Relaxed structures from a DFT study of an O vacancy near the interface of orthorhombic Hf0.5Zr0.5O2(100) on amorphous SiO2

They can include metastable forms and reference structures, such as a clean host or a free molecule. Learned potentials proposed many of the starting structures, and made any amorphous part.

A periodic cell (Hf25O173Si37Zr25, charge +1, net moment 1 μB), relaxed in r2SCAN:
260
Lattice="11.3069 0 0 0.0483 11.343 0 0 0 25.8547" pbc="T T T"
O 9.673 7.919 0.015
O 11.187 10.206 0.054
O 6.734 0.977 0.196
O 2.858 5.942 0.167
O 4.938 7.59 0.233
O 9.304 1.79 0.288
O 0.329 6.707 0.327
O 7.256 8.77 0.257
O 4.864 4.022 0.431
O 2.441 10.855 0.389
Zr 9.117 4.032 0.945
Zr 2.424 1.767 0.962
Hf 1.082 4.899 0.959
Hf 3.544 9.23 1.069
Zr 11.285 8.533 1.196
Zr 4.638 5.769 1.282
Zr 6.837 10.604 1.309
Hf 5.914 2.687 1.379
Hf 8.221 7.318 1.397
Hf 10.467 0.534 1.456
O 4.254 1.501 1.801
O 10.921 3.595 1.84
O 8.806 10.658 1.766
O 6.592 6.107 1.86
O 1.85 8.373 1.899
O 7.7 3.228 2.444
O 5.312 10.009 2.441
O 0.942 0.999 2.49
O 2.037 3.323 2.464
O 8.903 5.519 2.574
O 9.906 7.84 2.559
O 3.226 5.502 2.668
O 4.159 7.838 2.658
O 11.033 10.155 2.732
O 6.492 0.934 2.787
O 0.714 6.037 2.934
O 5.303 3.919 3.035
O 7.48 8.614 2.96
O 9.794 1.533 3.136
O 3.005 10.64 3.071
Zr 4.593 0.425 3.639
Zr 0.277 2.753 3.636
Zr 7.071 5.015 3.641
Zr 2.424 7.256 3.619
Zr 9.267 9.607 3.736
Hf 7.965 1.723 4.046
Hf 3.441 3.986 4.017
Hf 10.316 6.207 4.001
Hf 5.639 8.518 3.966
Hf 1.252 10.802 4.025
O 3.507 1.897 4.497
O 10.346 4.146 4.527
O 5.832 6.455 4.461
O 1.238 8.71 4.522
O 8.115 11.014 4.572
O 9.586 7.994 5.039
O 0.514 1.195 5.089
O 7.313 3.46 5.083
O 2.776 5.728 5.118
O 5.07 10.267 5.082
O 1.693 3.467 5.239
O 8.48 5.722 5.188
O 3.939 8.016 5.266
O 6.209 1.205 5.388
O 10.72 10.287 5.38
O 4.694 4.151 5.735
O 0.203 6.442 5.71
O 6.979 8.741 5.652
O 9.185 1.903 5.806
O 2.48 11.001 5.763
Zr 2.33 1.715 6.322
Zr 9.123 3.974 6.294
Zr 4.603 6.264 6.253
Zr 0.086 8.533 6.307
Zr 6.867 10.802 6.304
Hf 8.14 7.322 6.523
Hf 1.403 5.053 6.627
Hf 3.669 9.624 6.645
Hf 10.368 0.528 6.723
Hf 5.863 2.784 6.693
O 6.453 6.113 7.072
O 4.17 1.621 7.238
O 10.979 3.918 7.169
O 1.942 8.509 7.152
O 8.652 10.754 7.275
O 9.876 7.872 7.607
O 0.853 1.039 7.682
O 3.185 5.579 7.686
O 7.636 3.344 7.759
O 8.812 5.591 7.794
O 4.331 7.902 7.837
O 5.442 10.158 7.752
O 2.023 3.329 7.92
O 6.553 1.069 8.089
O 10.972 10.162 8.059
O 7.495 8.403 8.232
O 0.806 6.22 8.307
O 5.275 3.895 8.438
O 9.763 1.738 8.477
O 3.09 10.693 8.453
Zr 0.191 2.833 8.93
Zr 6.98 5.157 8.876
Zr 2.56 7.37 8.855
Zr 9.044 9.597 8.97
Zr 4.784 0.541 9.08
Hf 10.265 6.327 9.086
Hf 3.466 3.998 9.302
Hf 5.708 8.633 9.271
Hf 1.232 10.732 9.27
Hf 7.905 1.914 9.44
O 5.73 6.544 9.663
O 1.317 8.683 9.722
O 10.308 4.29 9.804
O 3.55 1.955 9.923
O 0.54 1.171 10.215
O 2.768 5.77 10.246
O 9.789 8.066 10.155
O 8.606 11.321 10.184
O 8.449 5.966 10.338
O 7.294 3.702 10.468
O 3.963 8.125 10.498
O 5.196 10.331 10.46
O 1.635 3.472 10.589
O 7.426 9.085 10.579
O 6.194 1.389 10.709
O 11.042 10.246 10.841
O 0.064 6.415 10.951
O 4.654 4.264 11.093
O 2.494 10.978 11.115
O 9.136 2.266 11.248
Hf 10.18 0.589 11.531
Zr 2.308 1.601 11.53
Zr 9.068 4.324 11.512
Zr 4.503 6.358 11.456
Zr 0.29 8.401 11.545
Hf 8.345 7.597 11.645
Hf 1.319 5.166 11.794
Zr 6.895 10.843 11.836
O 6.473 6.625 12.078
Hf 5.904 3.048 12.221
Hf 3.608 9.592 12.202
O 2.04 8.351 12.296
O 10.917 3.944 12.474
O 0.424 1.439 12.747
O 3.847 1.429 12.842
O 2.995 5.924 12.807
O 9.832 8.456 12.759
O 8.898 5.971 12.954
O 7.254 8.756 13.136
O 9.362 10.966 13.067
O 7.428 4.061 13.224
O 4.663 7.89 13.159
O 5.206 10.578 13.2
O 6.366 1.365 13.335
O 1.944 3.432 13.272
Si 0.358 2.898 13.442
Si 6.214 7.571 13.437
O 0.705 6.055 13.57
O 4.631 3.746 13.725
Si 4.95 0.717 13.847
Si 9.901 9.651 13.884
O 2.764 10.196 13.972
Si 7.894 5.388 14.122
O 0.212 9.563 14.131
Si 2.142 6.365 14.206
Si 3.193 3.79 14.429
O 6.731 6.488 14.553
Si 1.721 9.331 14.822
O 11.072 2.859 14.89
O 2.206 7.776 14.939
O 2.749 5.179 15.149
O 9.005 9.494 15.198
O 4.737 0.898 15.45
O 2.85 2.609 15.492
O 8.7 5.104 15.487
O 0.164 0.434 15.954
Si 10.96 1.927 16.201
Si 4.053 2.04 16.412
O 1.571 9.71 16.4
O 9.646 7.38 16.521
O 9.391 1.835 16.551
O 4.987 3.362 16.644
Si 9.168 8.915 16.705
Si 9.4 5.808 16.787
O 10.762 5.015 17.137
Si 0.432 10.616 17.08
O 0.491 2.653 17.369
O 7.429 3.235 17.433
O 10.362 9.787 17.373
O 7.753 9.036 17.512
O 3.597 1.533 17.886
Si 8.626 2.288 17.898
Si 5.968 3.715 17.881
O 8.554 5.669 18.133
Si 11.057 3.823 18.208
O 6.024 5.277 18.325
O 0.864 11.323 18.468
O 8.051 0.984 18.64
O 9.692 3.138 18.792
Si 7.055 8.902 18.997
O 5.512 2.784 19.118
Si 7.328 5.866 19.138
O 5.431 8.991 19.201
Si 4.194 1.884 19.374
O 0.699 4.3 19.388
O 7.367 7.418 19.538
O 1.264 6.883 19.704
O 7.722 10.043 19.921
Si 0.297 10.936 19.942
Si 8.428 0.123 19.954
O 0.508 9.353 20.036
O 10.051 11.262 20.022
O 4.63 0.521 20.101
Si 1.178 5.427 20.409
O 3.035 8.734 20.434
O 3.258 2.672 20.453
O 7.5 5.015 20.495
Si 1.501 8.229 20.579
Si 4.643 8.76 20.625
O 2.648 5.123 20.977
O 0.972 0.391 21.132
O 8.016 0.977 21.237
O 5.087 4.345 21.281
O 5.125 7.407 21.374
Si 3.565 3.913 21.488
Si 4.663 0.144 21.684
O 0.172 5.499 21.677
O 5.058 9.921 21.678
Si 6.593 4.598 21.769
O 1.009 7.94 22.102
O 3.248 0.383 22.372
Si 7.231 1.649 22.443
O 7.217 3.253 22.38
O 5.737 1.042 22.489
Si 1.675 0.606 22.56
Si 0.426 6.604 22.839
O 6.511 5.781 22.874
Si 5.439 6.997 22.911
O 3.352 3.654 23.077
O 1.382 2.083 23.161
O 4.081 6.618 23.684
O 10.374 6.718 23.696
O 6.128 8.22 23.745
O 1.219 10.873 23.68
O 8.055 1.301 23.799
O 1.595 6.19 23.858
Si 2.493 2.792 24.148
Si 2.81 6.89 24.678
O 3.299 1.668 24.971
O 2.646 8.419 25.184
Si 7.919 1.811 25.3
Si 10.179 6.373 25.28
Si 5.866 8.631 25.265
Si 1.135 11.039 25.27
O 1.862 3.515 25.511
O 10.683 4.723 25.531
O 7.43 3.316 25.66
O 5.197 10.049 25.677
O 0.59 1.161 25.809
O 8.634 5.82 25.821

A periodic cell (Hf25O173Si37Zr25, charge +2), relaxed in r2SCAN:
260
Lattice="11.3069 0 0 0.0483 11.343 0 0 0 25.8547" pbc="T T T"
O 9.674 7.932 0.01
O 11.189 10.224 0.054
O 6.736 0.992 0.192
O 2.856 5.956 0.17
O 4.938 7.604 0.227
O 9.305 1.802 0.292
O 0.324 6.712 0.329
O 7.257 8.779 0.259
O 4.863 4.03 0.439
O 2.446 10.868 0.389
Zr 2.437 1.78 0.946
Zr 9.119 4.043 0.936
Hf 1.081 4.902 0.933
Hf 3.546 9.234 1.048
Zr 11.29 8.544 1.184
Zr 4.641 5.785 1.269
Zr 6.839 10.618 1.295
Hf 10.473 0.545 1.449
Hf 5.923 2.697 1.377
Hf 8.228 7.33 1.392
O 4.262 1.51 1.802
O 10.923 3.608 1.837
O 8.809 10.667 1.769
O 6.593 6.12 1.863
O 1.853 8.386 1.9
O 7.708 3.243 2.448
O 5.323 10.027 2.438
O 0.946 1.015 2.492
O 2.046 3.341 2.457
O 8.908 5.532 2.576
O 9.914 7.853 2.557
O 3.25 5.521 2.678
O 4.165 7.857 2.653
O 11.041 10.165 2.727
O 6.505 0.946 2.786
O 0.723 6.047 2.942
O 5.314 3.918 3.048
O 7.488 8.618 2.97
O 9.801 1.543 3.143
O 3.011 10.655 3.081
Zr 4.6 0.439 3.628
Zr 0.283 2.769 3.62
Zr 7.074 5.029 3.633
Zr 2.427 7.268 3.605
Zr 9.273 9.62 3.724
Hf 7.972 1.736 4.041
Hf 3.446 3.999 4.009
Hf 10.321 6.223 3.993
Hf 5.645 8.53 3.955
Hf 1.256 10.814 4.015
O 3.504 1.907 4.5
O 10.346 4.157 4.53
O 5.834 6.464 4.467
O 1.244 8.722 4.527
O 8.126 11.027 4.584
O 9.593 8.01 5.043
O 0.518 1.211 5.093
O 7.32 3.475 5.09
O 2.777 5.74 5.125
O 5.077 10.277 5.075
O 1.69 3.484 5.236
O 8.48 5.743 5.191
O 3.944 8.025 5.261
O 6.21 1.217 5.387
O 10.717 10.305 5.371
O 4.697 4.162 5.741
O 0.195 6.447 5.724
O 6.981 8.751 5.668
O 9.185 1.919 5.824
O 2.474 11.012 5.772
Zr 4.609 6.271 6.243
Zr 2.32 1.734 6.299
Zr 9.131 3.998 6.279
Zr 0.087 8.547 6.296
Zr 6.878 10.809 6.295
Hf 8.153 7.34 6.53
Hf 1.406 5.067 6.625
Hf 3.669 9.622 6.615
Hf 10.375 0.54 6.703
Hf 5.883 2.804 6.677
O 6.456 6.135 7.089
O 4.175 1.629 7.228
O 10.979 3.917 7.185
O 1.944 8.511 7.155
O 8.655 10.772 7.308
O 9.888 7.889 7.624
O 0.851 1.056 7.686
O 3.186 5.593 7.697
O 5.436 10.164 7.733
O 7.651 3.356 7.764
O 8.814 5.603 7.799
O 4.327 7.909 7.833
O 2.034 3.338 7.92
O 10.994 10.168 8.023
O 6.554 1.085 8.082
O 0.806 6.219 8.329
O 7.524 8.424 8.262
O 5.282 3.898 8.441
O 9.776 1.708 8.53
O 3.096 10.71 8.452
Zr 0.205 2.852 8.933
Zr 6.98 5.163 8.88
Zr 2.554 7.386 8.854
Zr 4.746 0.574 8.992
Zr 9.102 9.635 8.989
Hf 10.256 6.323 9.091
Hf 5.717 8.615 9.229
Hf 1.232 10.766 9.244
Hf 3.468 4.031 9.295
Hf 7.92 1.937 9.421
O 5.724 6.552 9.668
O 1.314 8.72 9.721
O 10.299 4.286 9.821
O 3.561 1.969 9.914
O 0.583 1.19 10.227
O 9.75 8.053 10.16
O 2.77 5.794 10.259
O 8.515 11.341 10.276
O 8.435 5.96 10.359
O 5.234 10.342 10.434
O 7.287 3.688 10.474
O 3.961 8.153 10.503
O 1.651 3.495 10.592
O 7.389 9.119 10.609
O 6.201 1.346 10.696
O 10.93 10.267 10.713
O 0.054 6.439 10.971
O 4.657 4.275 11.101
O 2.485 10.988 11.145
O 9.116 2.253 11.28
Hf 10.236 0.631 11.541
Zr 2.343 1.636 11.531
Zr 9.059 4.324 11.535
Zr 4.492 6.381 11.465
Zr 0.245 8.433 11.499
Hf 8.326 7.609 11.67
Zr 6.779 10.892 11.656
Hf 1.317 5.188 11.813
O 6.458 6.646 12.091
Hf 3.522 9.564 12.237
Hf 5.879 3.077 12.251
O 1.979 8.322 12.299
O 10.928 3.936 12.469
O 0.476 1.45 12.743
O 9.816 8.518 12.742
O 3.955 1.491 12.796
O 2.999 5.928 12.83
O 8.89 5.991 12.965
O 7.224 8.789 13.13
O 5.206 10.582 13.107
O 9.501 11.039 13.111
O 7.413 4.085 13.232
O 4.644 7.907 13.164
O 6.452 1.309 13.256
O 1.978 3.427 13.271
Si 0.384 2.907 13.449
Si 6.198 7.596 13.451
O 0.712 5.993 13.615
O 4.662 3.772 13.75
Si 5.019 0.713 13.804
Si 9.929 9.682 13.908
O 2.763 10.164 14.009
Si 7.884 5.411 14.14
Si 2.145 6.334 14.243
O 0.226 9.524 14.175
Si 3.215 3.777 14.449
O 6.722 6.515 14.562
O 11.091 2.848 14.888
Si 1.72 9.3 14.877
O 2.216 7.75 14.961
O 2.768 5.153 15.179
O 8.998 9.505 15.192
O 4.808 0.889 15.399
O 2.893 2.561 15.472
O 8.694 5.12 15.495
O 0.21 0.426 15.953
Si 10.988 1.915 16.204
Si 4.106 2.009 16.394
O 1.579 9.684 16.447
O 9.421 1.806 16.548
O 9.647 7.391 16.517
O 5.021 3.342 16.62
Si 9.162 8.925 16.704
Si 9.412 5.817 16.794
O 10.774 5.015 17.119
Si 0.438 10.616 17.098
O 0.518 2.661 17.358
O 7.459 3.225 17.406
O 10.356 9.801 17.366
O 7.746 9.043 17.506
O 3.655 1.488 17.86
Si 8.649 2.275 17.888
Si 6 3.705 17.863
O 8.58 5.67 18.146
Si 11.072 3.826 18.196
O 6.05 5.267 18.303
O 0.856 11.336 18.479
O 8.061 0.979 18.632
O 9.712 3.131 18.776
Si 7.05 8.904 18.994
O 5.54 2.775 19.098
Si 7.34 5.865 19.135
O 5.427 8.997 19.2
Si 4.226 1.871 19.359
O 0.705 4.307 19.378
O 7.362 7.419 19.526
O 1.268 6.887 19.701
O 7.718 10.043 19.919
Si 8.425 0.122 19.954
O 0.506 9.354 20.033
Si 0.291 10.937 19.952
O 10.046 11.259 20.037
O 4.661 0.521 20.106
O 3.274 2.671 20.415
Si 1.183 5.43 20.403
O 3.034 8.744 20.432
O 7.507 5.019 20.494
Si 1.503 8.233 20.576
Si 4.64 8.764 20.624
O 2.653 5.119 20.967
O 0.97 0.392 21.136
O 8.006 0.983 21.229
O 5.096 4.341 21.256
O 5.121 7.407 21.37
Si 3.575 3.907 21.46
Si 4.673 0.144 21.69
O 0.179 5.5 21.674
O 5.056 9.919 21.685
Si 6.595 4.599 21.762
O 1.016 7.942 22.102
O 3.254 0.397 22.365
Si 7.233 1.652 22.442
O 7.214 3.256 22.384
O 5.743 1.036 22.508
Si 1.68 0.61 22.556
Si 0.426 6.607 22.831
O 6.501 5.777 22.872
Si 5.438 6.999 22.904
O 3.366 3.646 23.053
O 1.385 2.085 23.161
O 4.079 6.63 23.686
O 10.374 6.725 23.69
O 6.136 8.218 23.74
O 1.231 10.877 23.681
O 8.067 1.309 23.797
O 1.588 6.191 23.863
Si 2.504 2.799 24.129
Si 2.805 6.896 24.672
O 3.31 1.681 24.968
O 2.638 8.425 25.185
Si 7.924 1.823 25.293
Si 10.178 6.383 25.27
Si 5.873 8.639 25.254
Si 1.141 11.052 25.267
O 1.87 3.526 25.494
O 10.68 4.729 25.521
O 7.433 3.327 25.662
O 5.203 10.059 25.668
O 0.598 1.174 25.81
O 8.635 5.833 25.821

A periodic cell (Hf25O173Si37Zr25), relaxed in r2SCAN:
260
Lattice="11.3069 0 0 0.0483 11.343 0 0 0 25.8547" pbc="T T T"
O 9.674 7.965 0.005
O 11.187 10.246 0.025
O 6.722 1.03 0.157
O 2.857 5.985 0.194
O 4.932 7.624 0.243
O 9.299 1.842 0.286
O 0.324 6.746 0.327
O 7.251 8.811 0.259
O 4.865 4.083 0.409
O 2.439 10.899 0.389
Zr 9.104 4.086 0.941
Hf 1.074 4.936 0.949
Zr 2.418 1.818 0.959
Hf 3.547 9.284 1.095
Zr 11.294 8.582 1.184
Zr 4.639 5.808 1.305
Zr 6.833 10.666 1.284
Hf 10.466 0.578 1.44
Hf 5.905 2.743 1.361
Hf 8.226 7.369 1.401
O 8.802 10.699 1.733
O 4.248 1.558 1.782
O 10.906 3.641 1.824
O 6.593 6.158 1.857
O 1.853 8.407 1.893
O 7.69 3.285 2.429
O 2.02 3.388 2.437
O 5.325 10.057 2.426
O 0.941 1.056 2.47
O 8.897 5.573 2.573
O 9.916 7.891 2.553
O 6.484 0.998 2.735
O 3.228 5.551 2.695
O 4.157 7.886 2.667
O 11.041 10.203 2.688
O 0.704 6.072 2.936
O 5.29 3.979 3.014
O 7.485 8.634 2.971
O 3.015 10.677 3.035
O 9.787 1.576 3.118
Zr 4.602 0.491 3.634
Zr 0.262 2.817 3.622
Zr 7.059 5.078 3.646
Zr 2.422 7.286 3.631
Zr 9.272 9.66 3.722
Hf 7.949 1.778 4.021
Hf 3.424 4.038 4.039
Hf 10.305 6.261 4.01
Hf 5.645 8.561 3.969
Hf 1.263 10.848 3.993
O 3.461 1.947 4.454
O 10.321 4.192 4.515
O 5.821 6.495 4.468
O 1.241 8.749 4.502
O 8.072 11.062 4.499
O 9.566 8.054 5.041
O 5.056 10.311 5.048
O 0.5 1.248 5.052
O 7.295 3.52 5.071
O 2.736 5.776 5.149
O 1.659 3.523 5.239
O 8.463 5.792 5.202
O 6.163 1.271 5.303
O 3.939 8.047 5.263
O 10.731 10.335 5.275
O 4.676 4.215 5.721
O 0.162 6.469 5.725
O 6.936 8.773 5.681
O 2.461 11.044 5.734
O 9.15 1.957 5.788
Zr 2.277 1.782 6.321
Zr 9.099 4.048 6.301
Zr 4.579 6.305 6.28
Zr 0.082 8.584 6.277
Zr 6.853 10.875 6.286
Hf 10.37 0.568 6.614
Hf 8.108 7.385 6.565
Hf 3.655 9.648 6.614
Hf 5.887 2.85 6.668
Hf 1.349 5.079 6.688
O 6.437 6.147 7.107
O 1.94 8.517 7.126
O 8.703 10.714 7.076
O 4.136 1.706 7.162
O 10.905 3.907 7.207
O 9.872 7.938 7.606
O 0.813 1.092 7.652
O 3.149 5.63 7.705
O 5.413 10.207 7.69
O 7.655 3.398 7.76
O 8.79 5.663 7.826
O 6.523 1.163 7.913
O 1.971 3.38 7.94
O 4.304 7.948 7.863
O 11.044 10.179 7.876
O 0.759 6.293 8.332
O 7.51 8.445 8.325
O 5.258 3.922 8.43
O 3.051 10.765 8.381
O 9.721 1.527 8.488
Zr 4.74 0.628 8.927
Zr 6.971 5.168 8.915
Zr 2.528 7.417 8.868
Zr 9.173 9.703 8.869
Zr 0.024 2.818 9.054
Hf 10.2 6.444 9.132
Hf 1.22 10.822 9.173
Hf 3.41 4.02 9.301
Hf 5.731 8.692 9.293
Hf 7.908 1.791 9.429
O 7.835 11.004 9.629
O 5.726 6.587 9.679
O 1.226 8.785 9.668
O 3.461 1.959 9.848
O 10.381 4.476 9.812
O 0.627 1.177 10.211
O 2.748 5.806 10.248
O 9.624 8.141 10.199
O 5.09 10.439 10.339
O 8.411 5.978 10.386
O 5.964 1.47 10.544
O 7.431 3.588 10.507
O 3.912 8.165 10.527
O 10.659 10.415 10.536
O 1.635 3.528 10.658
O 11.333 6.568 11.026
O 7.019 8.962 10.972
O 4.7 4.266 11.054
O 2.36 10.903 11.134
Zr 4.52 6.371 11.438
Zr 0.179 8.574 11.435
O 8.322 1.09 11.46
Zr 2.317 1.605 11.506
Zr 9.159 4.315 11.462
Zr 6.729 11.053 11.526
Hf 10.27 0.764 11.594
Hf 1.292 5.254 11.821
Hf 8.273 7.594 11.823
Hf 5.992 3.084 12.161
O 6.444 6.4 12.168
Hf 3.503 9.541 12.21
O 1.884 8.354 12.297
O 10.942 3.986 12.54
O 0.542 1.536 12.739
O 3.003 5.926 12.796
O 9.829 8.644 12.763
O 3.703 1.241 12.904
O 8.896 5.944 13.024
O 5.245 10.481 13.064
O 6.27 1.296 13.159
O 7.573 3.897 13.236
O 4.676 7.787 13.172
O 2.026 3.467 13.296
O 9.945 11.142 13.307
Si 0.45 2.964 13.481
O 7.334 8.362 13.509
Si 6.167 7.291 13.571
O 4.699 3.629 13.661
O 0.781 5.93 13.718
Si 4.918 0.593 13.778
Si 10.08 9.711 14.005
O 2.824 10.068 14.054
Si 7.928 5.242 14.155
Si 2.241 6.279 14.264
Si 3.291 3.721 14.413
O 0.292 9.322 14.419
O 6.594 6.106 14.633
O 11.172 2.823 14.927
O 2.357 7.665 15.038
Si 1.832 9.201 14.968
O 2.95 5.117 15.164
O 9.068 9.579 15.246
O 4.821 0.794 15.397
O 2.946 2.535 15.473
O 8.78 5.035 15.514
O 0.334 0.382 15.991
Si 11.083 1.865 16.219
Si 4.157 1.947 16.366
O 9.662 7.368 16.505
O 1.743 9.646 16.541
O 9.515 1.729 16.573
O 5.107 3.262 16.585
Si 9.237 8.921 16.711
Si 9.467 5.789 16.782
O 10.839 5.01 17.146
Si 0.552 10.56 17.124
O 0.579 2.635 17.39
O 7.53 3.176 17.395
O 10.475 9.73 17.397
O 7.831 9.057 17.542
Si 6.065 3.657 17.826
O 3.702 1.468 17.854
Si 8.717 2.226 17.882
Si 11.119 3.804 18.204
O 8.642 5.647 18.15
O 6.111 5.223 18.264
O 0.925 11.313 18.509
O 8.101 0.945 18.637
O 9.759 3.099 18.779
Si 7.104 8.896 19.004
O 5.59 2.762 19.084
Si 7.382 5.838 19.109
O 5.478 9.008 19.214
Si 4.266 1.869 19.343
O 0.724 4.293 19.41
O 7.377 7.392 19.505
O 1.286 6.886 19.713
Si 8.463 0.105 19.968
O 7.767 10.018 19.962
Si 0.332 10.937 19.968
O 4.694 0.526 20.11
O 0.531 9.354 20.08
O 10.086 11.259 20.05
O 3.314 2.679 20.395
Si 1.201 5.429 20.419
O 3.069 8.74 20.417
O 7.534 5.018 20.487
Si 1.539 8.229 20.589
Si 4.675 8.772 20.628
O 2.676 5.121 20.97
O 1.001 0.414 21.142
O 8.035 0.982 21.231
O 5.118 4.353 21.239
O 5.144 7.418 21.383
Si 3.601 3.908 21.453
Si 4.696 0.157 21.694
O 0.204 5.507 21.694
O 5.068 9.929 21.694
Si 6.614 4.61 21.753
O 1.073 7.936 22.118
O 3.279 0.424 22.365
Si 7.261 1.661 22.44
O 7.231 3.263 22.367
O 5.773 1.041 22.508
Si 1.705 0.641 22.563
O 6.515 5.783 22.867
Si 0.457 6.614 22.855
Si 5.449 7.005 22.923
O 3.397 3.648 23.045
O 1.402 2.121 23.148
O 4.088 6.635 23.697
O 10.395 6.758 23.691
O 1.25 10.907 23.677
O 8.096 1.336 23.793
O 6.14 8.224 23.758
O 1.612 6.195 23.885
Si 2.515 2.829 24.137
Si 2.821 6.923 24.7
O 3.306 1.703 24.967
O 2.649 8.455 25.183
Si 7.923 1.861 25.287
Si 10.178 6.418 25.276
Si 5.861 8.658 25.272
Si 1.142 11.08 25.265
O 1.871 3.563 25.485
O 10.675 4.765 25.518
O 7.432 3.366 25.637
O 5.193 10.083 25.661
O 0.589 1.204 25.789
O 8.63 5.871 25.814
